Relaxed crystal structures

Ba3NiTa2O9 (P-3m1), relaxed in PBE:
{"group": "P-3m1", "cell": {"a": 5.797, "c": 7.134}, "sites": [["Ba", "1a", 0, 0, 0], ["Ba", "2d", "1/3", "2/3", 0.3391], ["Ni", "1b", 0, 0, 0.5], ["Ta", "2d", "1/3", "2/3", 0.8232], ["O", "3e", 0.5, 0, 0], ["O", "6i", 0.1712, 0.8288, 0.6748]]}

Ba2LaSc3O8 (P4/mmm), relaxed in PBE:
{"group": "P4/mmm", "cell": {"a": 4.119, "c": 12.433}, "sites": [["La", "1d", 0.5, 0.5, 0.5], ["Ba", "2h", 0.5, 0.5, 0.1529], ["Sc", "1a", 0, 0, 0], ["Sc", "2g", 0, 0, 0.3341], ["O", "2f", 0, 0.5, 0], ["O", "2g", 0, 0, 0.1786], ["O", "4i", 0, 0.5, 0.3791]]}

Ba2LaSc3O8 (P4mm), relaxed in PBE:
{"group": "P4mm", "cell": {"a": 4.132, "c": 12.51}, "sites": [["Ba", "1b", 0.5, 0.5, 0.5], ["La", "1b", 0.5, 0.5, 0.1512], ["Ba", "1b", 0.5, 0.5, 0.8223], ["Sc", "1a", 0, 0, 0.0078], ["Sc", "1a", 0, 0, 0.3321], ["Sc", "1a", 0, 0, 0.6827], ["O", "2c", 0, 0.5, 0.0313], ["O", "1a", 0, 0, 0.1783], ["O", "1a", 0, 0, 0.8416], ["O", "2c", 0, 0.5, 0.3634], ["O", "2c", 0, 0.5, 0.6578]]}

Ba3Y4O9 (R3), relaxed in PBE:
{"group": "R3", "cell": {"a": 6.124, "c": 25.569}, "sites": [["Ba", "3a", 0, 0, 0], ["Ba", "3a", 0, 0, 0.41], ["Ba", "3a", 0, 0, 0.5744], ["Y", "3a", 0, 0, 0.273], ["Y", "3a", 0, 0, 0.7096], ["Y", "3a", 0, 0, 0.1478], ["Y", "3a", 0, 0, 0.8348], ["O", "9b", 0.5609, -0.0029, -0.008], ["O", "9b", 0.3481, 0.0972, 0.1017], ["O", "9b", 0.6467, 0.9043, 0.8774]]}

Ba2YSc3O8 (P4/mmm), relaxed in PBE:
{"group": "P4/mmm", "cell": {"a": 4.068, "c": 12.303}, "sites": [["Y", "1d", 0.5, 0.5, 0.5], ["Ba", "2h", 0.5, 0.5, 0.1556], ["Sc", "1a", 0, 0, 0], ["Sc", "2g", 0, 0, 0.341], ["O", "2f", 0, 0.5, 0], ["O", "2g", 0, 0, 0.1827], ["O", "4i", 0, 0.5, 0.3876]]}

BaAl2O4 (P6322), relaxed in PBE:
{"group": "P6_322", "cell": {"a": 5.254, "c": 8.961}, "sites": [["Ba", "2b", 0, 0, 0.25], ["Al", "4f", "1/3", "2/3", 0.0539], ["O", "2c", "1/3", "2/3", 0.25], ["O", "6g", 0.3534, 0, 0]]}
